Relaxed structures from a DFT study of CH4 adsorbed on θ-TaN(0001), with a full layer of NH in the places of the next N

They can include metastable forms and reference structures, such as a clean host or a free molecule. Learned potentials proposed many of the starting structures, and made any amorphous part.

A slab (CH16N48Ta48), relaxed in r2SCAN+rVV10 with the first 36 atoms held:
113
Lattice="10.1499 0 0 -5.0749 8.79 0 0 0 28" pbc="T T F"
Ta 0 0 5
Ta 5.075 0 5
Ta 2.537 1.465 5
Ta 7.612 1.465 5
Ta 0 2.93 5
Ta 5.075 2.93 5
Ta -2.537 4.395 5
Ta 2.537 4.395 5
Ta 0 5.86 5
Ta 5.075 5.86 5
Ta -2.537 7.325 5
Ta 2.537 7.325 5
N 3.383 0 6.44
N 8.458 0 6.44
N 0.846 1.465 6.44
N 5.921 1.465 6.44
N -1.692 2.93 6.44
N 3.383 2.93 6.44
N 0.846 4.395 6.44
N 5.921 4.395 6.44
N -1.692 5.86 6.44
N 3.383 5.86 6.44
N -4.229 7.325 6.44
N 0.846 7.325 6.44
Ta 0 0 7.88
Ta 5.075 0 7.88
Ta 2.537 1.465 7.88
Ta 7.612 1.465 7.88
Ta 0 2.93 7.88
Ta 5.075 2.93 7.88
Ta -2.537 4.395 7.88
Ta 2.537 4.395 7.88
Ta 0 5.86 7.88
Ta 5.075 5.86 7.88
Ta -2.537 7.325 7.88
Ta 2.537 7.325 7.88
N 3.383 0 9.313
N 8.458 -0.001 9.313
N 0.845 1.464 9.313
N 5.92 1.464 9.313
N -1.692 2.929 9.313
N 3.383 2.929 9.313
N 0.845 4.395 9.313
N 5.92 4.395 9.313
N -1.692 5.86 9.313
N 3.383 5.86 9.313
N -4.229 7.324 9.313
N 0.845 7.324 9.313
Ta 2.537 1.464 10.77
Ta 7.611 1.463 10.77
Ta -0.001 2.929 10.77
Ta 5.074 2.929 10.77
Ta 2.537 4.394 10.77
Ta 7.612 4.394 10.77
Ta -0.001 5.858 10.77
Ta 5.074 5.859 10.77
Ta -2.538 7.324 10.77
Ta 2.536 7.323 10.77
Ta -0.001 8.788 10.77
Ta 5.074 8.789 10.77
N 3.383 -0.001 12.175
N 0.845 1.464 12.175
N 5.92 1.464 12.175
N 3.383 2.929 12.175
N 8.458 2.929 12.175
N 0.845 4.394 12.176
N 5.92 4.394 12.175
N -1.692 5.859 12.175
N 3.383 5.859 12.175
N 0.845 7.324 12.176
N 5.92 7.324 12.175
N 3.382 8.789 12.175
Ta 2.536 1.464 13.638
Ta 7.611 1.462 13.637
Ta -0.001 2.928 13.639
Ta 5.074 2.928 13.638
Ta 2.537 4.393 13.636
Ta 7.612 4.393 13.637
Ta -0.002 5.857 13.639
Ta 5.074 5.858 13.638
Ta -2.539 7.324 13.637
Ta 2.536 7.323 13.638
Ta -0.001 8.788 13.638
Ta 5.073 8.788 13.638
N 3.383 0.001 14.872
N 8.459 0.001 14.871
N 0.847 1.465 14.873
N 5.921 1.466 14.871
N 3.384 2.931 14.871
N 8.456 2.93 14.869
N 0.849 4.396 14.87
N 5.922 4.396 14.872
N -1.693 5.862 14.871
N 3.384 5.861 14.871
N -4.229 7.326 14.871
N 0.846 7.326 14.873
H 3.386 0.006 15.883
H 8.462 0.008 15.883
H 0.857 1.458 15.884
H 5.925 1.472 15.883
H -1.696 2.937 15.88
H 3.387 2.938 15.883
H 0.863 4.402 15.881
H 5.926 4.402 15.884
H -1.706 5.875 15.883
H 3.387 5.866 15.883
H -4.226 7.331 15.883
H 0.851 7.333 15.885
H -0.077 3.007 17.632
H -0.664 4.68 17.659
C -0.646 3.738 18.205
H -1.666 3.38 18.338
H -0.183 3.884 19.178

A slab (CH16N48Ta48), relaxed in r2SCAN+rVV10 with the first 36 atoms held:
113
Lattice="10.1499 0 0 -5.0749 8.79 0 0 0 28" pbc="T T F"
Ta 0 0 5
Ta 5.075 0 5
Ta 2.537 1.465 5
Ta 7.612 1.465 5
Ta 0 2.93 5
Ta 5.075 2.93 5
Ta -2.537 4.395 5
Ta 2.537 4.395 5
Ta 0 5.86 5
Ta 5.075 5.86 5
Ta -2.537 7.325 5
Ta 2.537 7.325 5
N 3.383 0 6.44
N 8.458 0 6.44
N 0.846 1.465 6.44
N 5.921 1.465 6.44
N -1.692 2.93 6.44
N 3.383 2.93 6.44
N 0.846 4.395 6.44
N 5.921 4.395 6.44
N -1.692 5.86 6.44
N 3.383 5.86 6.44
N -4.229 7.325 6.44
N 0.846 7.325 6.44
Ta 0 0 7.88
Ta 5.075 0 7.88
Ta 2.537 1.465 7.88
Ta 7.612 1.465 7.88
Ta 0 2.93 7.88
Ta 5.075 2.93 7.88
Ta -2.537 4.395 7.88
Ta 2.537 4.395 7.88
Ta 0 5.86 7.88
Ta 5.075 5.86 7.88
Ta -2.537 7.325 7.88
Ta 2.537 7.325 7.88
N 3.383 -0.001 9.313
N 8.458 -0.001 9.313
N 0.845 1.464 9.313
N 5.92 1.464 9.313
N -1.692 2.929 9.313
N 3.383 2.929 9.313
N 0.845 4.394 9.313
N 5.92 4.395 9.313
N -1.692 5.86 9.313
N 3.383 5.859 9.313
N -4.229 7.324 9.313
N 0.846 7.324 9.313
Ta 2.537 1.463 10.77
Ta 7.612 1.464 10.77
Ta -0.001 2.929 10.77
Ta 5.074 2.929 10.77
Ta 2.537 4.394 10.77
Ta 7.611 4.394 10.77
Ta -0.001 5.859 10.77
Ta 5.074 5.859 10.77
Ta -2.538 7.323 10.77
Ta 2.537 7.324 10.77
Ta -0.001 8.789 10.77
Ta 5.074 8.789 10.77
N 8.458 -0.001 12.175
N 0.845 1.464 12.175
N 5.92 1.464 12.175
N -1.692 2.929 12.175
N 3.383 2.929 12.175
N 0.846 4.394 12.175
N 5.92 4.394 12.176
N -1.692 5.859 12.175
N 3.383 5.859 12.175
N 0.846 7.324 12.175
N 5.92 7.324 12.175
N -1.692 8.789 12.175
Ta 2.536 1.462 13.638
Ta 7.611 1.464 13.638
Ta -0.001 2.928 13.638
Ta 5.073 2.927 13.637
Ta 2.537 4.392 13.638
Ta 7.611 4.394 13.638
Ta 0 5.858 13.637
Ta 5.074 5.858 13.64
Ta -2.539 7.322 13.638
Ta 2.537 7.324 13.637
Ta -0.001 8.788 13.638
Ta 5.073 8.788 13.637
N 3.384 0 14.872
N 8.459 0.001 14.871
N 0.846 1.466 14.871
N 5.921 1.466 14.871
N -1.691 2.931 14.872
N 3.384 2.93 14.871
N 0.846 4.396 14.871
N 5.922 4.393 14.87
N -1.689 5.861 14.871
N 3.382 5.861 14.873
N -4.228 7.329 14.87
N 0.847 7.326 14.871
H 3.386 0.005 15.884
H 8.463 0.006 15.883
H 0.849 1.471 15.883
H 5.925 1.472 15.883
H -1.688 2.936 15.884
H 3.388 2.936 15.883
H 0.849 4.402 15.883
H 5.93 4.388 15.881
H -1.67 5.87 15.882
H 3.365 5.871 15.884
H -4.223 7.341 15.88
H 0.85 7.332 15.883
H 5.075 5.79 17.539
H -3.308 5.821 17.677
C 5.909 6.03 18.198
H 5.87 7.085 18.461
H 5.849 5.428 19.102

A slab (CH16N48Ta48), relaxed in r2SCAN+rVV10 with the first 36 atoms held:
113
Lattice="10.1499 0 0 -5.0749 8.79 0 0 0 28" pbc="T T F"
Ta 0 0 5
Ta 5.075 0 5
Ta 2.537 1.465 5
Ta 7.612 1.465 5
Ta 0 2.93 5
Ta 5.075 2.93 5
Ta -2.537 4.395 5
Ta 2.537 4.395 5
Ta 0 5.86 5
Ta 5.075 5.86 5
Ta -2.537 7.325 5
Ta 2.537 7.325 5
N 3.383 0 6.44
N 8.458 0 6.44
N 0.846 1.465 6.44
N 5.921 1.465 6.44
N -1.692 2.93 6.44
N 3.383 2.93 6.44
N 0.846 4.395 6.44
N 5.921 4.395 6.44
N -1.692 5.86 6.44
N 3.383 5.86 6.44
N -4.229 7.325 6.44
N 0.846 7.325 6.44
Ta 0 0 7.88
Ta 5.075 0 7.88
Ta 2.537 1.465 7.88
Ta 7.612 1.465 7.88
Ta 0 2.93 7.88
Ta 5.075 2.93 7.88
Ta -2.537 4.395 7.88
Ta 2.537 4.395 7.88
Ta 0 5.86 7.88
Ta 5.075 5.86 7.88
Ta -2.537 7.325 7.88
Ta 2.537 7.325 7.88
N 3.383 -0.001 9.313
N 8.458 -0.001 9.313
N 0.845 1.464 9.313
N 5.92 1.464 9.313
N -1.692 2.929 9.313
N 3.383 2.929 9.313
N 0.845 4.394 9.313
N 5.921 4.394 9.313
N -1.692 5.859 9.313
N 3.383 5.859 9.313
N -4.229 7.324 9.313
N 0.845 7.324 9.313
Ta 2.537 1.463 10.77
Ta 7.611 1.464 10.77
Ta -0.001 2.929 10.77
Ta 5.074 2.928 10.77
Ta 2.537 4.394 10.77
Ta 7.611 4.394 10.77
Ta -0.001 5.859 10.77
Ta 5.074 5.859 10.77
Ta -2.538 7.323 10.77
Ta 2.537 7.324 10.77
Ta -0.001 8.788 10.77
Ta 5.074 8.789 10.77
N 0.845 1.464 12.175
N 5.92 1.464 12.175
N 3.383 2.929 12.175
N 8.457 2.929 12.175
N 0.846 4.394 12.175
N 5.92 4.394 12.175
N -1.692 5.859 12.176
N 3.383 5.859 12.175
N 0.845 7.324 12.175
N 5.92 7.324 12.175
N -1.693 8.789 12.175
N 3.382 8.789 12.175
Ta 10.148 -0.001 13.637
Ta 2.536 1.463 13.638
Ta 7.611 1.463 13.637
Ta -0.001 2.929 13.637
Ta 5.074 2.927 13.637
Ta 2.537 4.393 13.638
Ta 7.611 4.393 13.64
Ta 0 5.858 13.637
Ta 5.075 5.858 13.637
Ta -2.539 7.322 13.638
Ta 2.537 7.323 13.638
Ta -0.002 8.787 13.638
N 3.384 0.001 14.872
N 8.459 0.001 14.871
N 0.846 1.466 14.871
N 5.921 1.465 14.871
N -1.69 2.929 14.872
N 3.384 2.931 14.871
N 0.847 4.396 14.871
N 5.918 4.394 14.869
N -1.689 5.862 14.87
N 3.384 5.861 14.872
N -4.23 7.327 14.871
N 0.846 7.326 14.871
H 3.388 0.007 15.884
H 8.461 0.006 15.883
H 0.849 1.471 15.883
H 5.925 1.473 15.883
H -1.679 2.916 15.884
H 3.388 2.937 15.883
H 0.85 4.402 15.883
H 5.914 4.398 15.88
H -1.677 5.873 15.881
H 3.388 5.866 15.884
H -4.239 7.345 15.883
H 0.85 7.331 15.883
H -2.509 4.385 17.548
H -3.334 5.95 17.666
C 7.048 5.028 18.197
H 6.121 4.52 18.461
H -2.542 5.255 19.102

A slab (CH16N48Ta48), relaxed in rev-vdW-DF2 with the first 36 atoms held:
113
Lattice="10.1844 0 0 -5.0922 8.8199 0 0 0 28.0952" pbc="T T F"
Ta 0 0 5.017
Ta 5.092 0 5.017
Ta 2.546 1.47 5.017
Ta 7.638 1.47 5.017
Ta 0 2.94 5.017
Ta 5.092 2.94 5.017
Ta -2.546 4.41 5.017
Ta 2.546 4.41 5.017
Ta 0 5.88 5.017
Ta 5.092 5.88 5.017
Ta -2.546 7.35 5.017
Ta 2.546 7.35 5.017
N 3.394 0 6.462
N 8.487 0 6.462
N 0.849 1.47 6.462
N 5.941 1.47 6.462
N -1.698 2.94 6.462
N 3.395 2.94 6.462
N 0.849 4.41 6.462
N 5.941 4.41 6.462
N -1.698 5.88 6.462
N 3.394 5.88 6.462
N -4.243 7.35 6.462
N 0.849 7.35 6.462
Ta 0 0 7.907
Ta 5.092 0 7.907
Ta 2.546 1.47 7.907
Ta 7.638 1.47 7.907
Ta 0 2.94 7.907
Ta 5.092 2.94 7.907
Ta -2.546 4.41 7.907
Ta 2.546 4.41 7.907
Ta 0 5.88 7.907
Ta 5.092 5.88 7.907
Ta -2.546 7.35 7.907
Ta 2.546 7.35 7.907
N 3.395 0 9.345
N 8.487 0 9.345
N 0.848 1.47 9.345
N 5.941 1.47 9.345
N -1.698 2.94 9.345
N 3.395 2.94 9.345
N 0.849 4.41 9.345
N 5.941 4.41 9.345
N -1.697 5.88 9.345
N 3.394 5.88 9.345
N -4.244 7.35 9.345
N 0.849 7.35 9.345
Ta 0 -0.001 10.806
Ta 5.092 -0.001 10.806
Ta 2.546 1.469 10.806
Ta 7.638 1.469 10.806
Ta -0.001 2.94 10.806
Ta 5.092 2.939 10.806
Ta -2.547 4.41 10.806
Ta 2.546 4.409 10.806
Ta -0.001 5.88 10.806
Ta 5.092 5.879 10.806
Ta -2.547 7.349 10.806
Ta 2.546 7.349 10.806
N 3.395 0 12.216
N 8.487 0 12.216
N 0.849 1.471 12.216
N 5.941 1.47 12.215
N -1.698 2.941 12.215
N 3.395 2.94 12.216
N 0.849 4.411 12.215
N 5.941 4.41 12.215
N -1.698 5.881 12.216
N 3.395 5.88 12.215
N -4.244 7.35 12.216
N 0.849 7.35 12.215
Ta 0 -0.001 13.682
Ta 5.093 -0.001 13.681
Ta 2.545 1.469 13.682
Ta 7.638 1.47 13.682
Ta -0.001 2.94 13.681
Ta 5.092 2.939 13.682
Ta 2.545 4.409 13.682
Ta 7.637 4.41 13.682
Ta -0.001 5.88 13.682
Ta 5.091 5.878 13.681
Ta -2.547 7.35 13.682
Ta 2.546 7.349 13.682
N 3.398 0.002 14.92
N 8.488 0.002 14.923
N 0.848 1.474 14.92
N 5.942 1.472 14.922
N -1.696 2.942 14.922
N 3.396 2.942 14.923
N 0.849 4.412 14.922
N 5.942 4.411 14.922
N -1.697 5.881 14.923
N 3.395 5.881 14.922
N -4.244 7.35 14.92
N 0.85 7.352 14.922
H 3.407 0.007 15.941
H 8.486 0.006 15.945
H 0.848 1.485 15.94
H 5.945 1.476 15.944
H -1.693 2.947 15.944
H 3.401 2.95 15.945
H 0.851 4.416 15.944
H 5.944 4.417 15.944
H -1.691 5.882 15.945
H 3.399 5.886 15.944
H 5.94 7.349 15.941
H 0.852 7.357 15.944
H 0.665 0.006 17.907
H 2.216 0.901 17.908
H -2.876 7.931 17.912
C 1.698 0.007 18.278
H 1.697 0.009 19.374

A slab (CH16N48Ta48), relaxed in vdW-DF2 with the first 36 atoms held:
113
Lattice="10.427 0 0 -5.2135 9.03 0 0 0 28.7644" pbc="T T F"
Ta 0 0 5.136
Ta 5.214 0 5.136
Ta 2.606 1.505 5.136
Ta 7.82 1.505 5.136
Ta 0 3.01 5.136
Ta 5.214 3.01 5.136
Ta -2.606 4.515 5.136
Ta 2.606 4.515 5.136
Ta 0 6.02 5.136
Ta 5.213 6.02 5.136
Ta -2.606 7.525 5.136
Ta 2.606 7.525 5.136
N 3.475 0 6.616
N 8.689 0 6.616
N 0.869 1.505 6.616
N 6.083 1.505 6.616
N -1.738 3.01 6.616
N 3.475 3.01 6.616
N 0.869 4.515 6.616
N 6.083 4.515 6.616
N -1.738 6.02 6.616
N 3.475 6.02 6.616
N -4.345 7.525 6.616
N 0.869 7.525 6.616
Ta 0 0 8.095
Ta 5.214 0 8.095
Ta 2.606 1.505 8.095
Ta 7.82 1.505 8.095
Ta 0 3.01 8.095
Ta 5.214 3.01 8.095
Ta -2.606 4.515 8.095
Ta 2.606 4.515 8.095
Ta 0 6.02 8.095
Ta 5.213 6.02 8.095
Ta -2.606 7.525 8.095
Ta 2.606 7.525 8.095
N 3.475 0 9.566
N 8.689 0 9.566
N 0.869 1.504 9.566
N 6.082 1.505 9.566
N -1.738 3.01 9.566
N 3.475 3.01 9.566
N 0.869 4.515 9.566
N 6.082 4.514 9.566
N -1.738 6.019 9.566
N 3.475 6.019 9.566
N -4.345 7.525 9.566
N 0.869 7.525 9.566
Ta 0 -0.001 11.065
Ta 5.213 -0.001 11.065
Ta 2.606 1.504 11.065
Ta 7.82 1.504 11.065
Ta -0.001 3.009 11.065
Ta 5.213 3.009 11.065
Ta 2.606 4.514 11.065
Ta 7.82 4.514 11.065
Ta -0.001 6.019 11.065
Ta 5.213 6.019 11.064
Ta -2.607 7.524 11.065
Ta 2.606 7.524 11.065
N 3.476 0 12.506
N 8.689 -0.001 12.506
N 0.868 1.505 12.506
N 6.082 1.505 12.506
N -1.738 3.01 12.506
N 3.475 3.009 12.506
N 0.869 4.515 12.506
N 6.082 4.514 12.506
N -1.738 6.02 12.506
N 3.475 6.019 12.506
N -4.345 7.524 12.506
N 0.869 7.525 12.506
Ta 5.214 -0.001 14.009
Ta 2.606 1.504 14.01
Ta 7.82 1.504 14.01
Ta -0.001 3.01 14.009
Ta 5.213 3.009 14.01
Ta 2.606 4.514 14.01
Ta 7.819 4.514 14.01
Ta -0.001 6.019 14.01
Ta 5.212 6.018 14.009
Ta -2.608 7.525 14.01
Ta 2.606 7.524 14.01
Ta -5.214 9.029 14.01
N 3.478 0.001 15.258
N 8.69 0.001 15.261
N 0.868 1.508 15.259
N 6.083 1.506 15.26
N -1.737 3.011 15.26
N 3.476 3.011 15.261
N 0.869 4.516 15.26
N 6.083 4.516 15.26
N -1.738 6.021 15.261
N 3.476 6.021 15.26
N 0.869 7.526 15.26
N 6.082 7.524 15.258
H 3.486 0.004 16.274
H 8.689 0.004 16.278
H 0.868 1.516 16.275
H 6.085 1.508 16.277
H -1.735 3.014 16.277
H 3.479 3.016 16.278
H 0.871 4.519 16.277
H 6.084 4.52 16.277
H -1.734 6.022 16.278
H 3.479 6.024 16.277
H 0.871 7.53 16.277
H 6.081 7.522 16.274
H 2.255 0.846 18.309
H -2.959 8.097 18.276
H -4.499 8.988 18.292
C -3.472 8.98 18.658
H -3.473 8.96 19.747
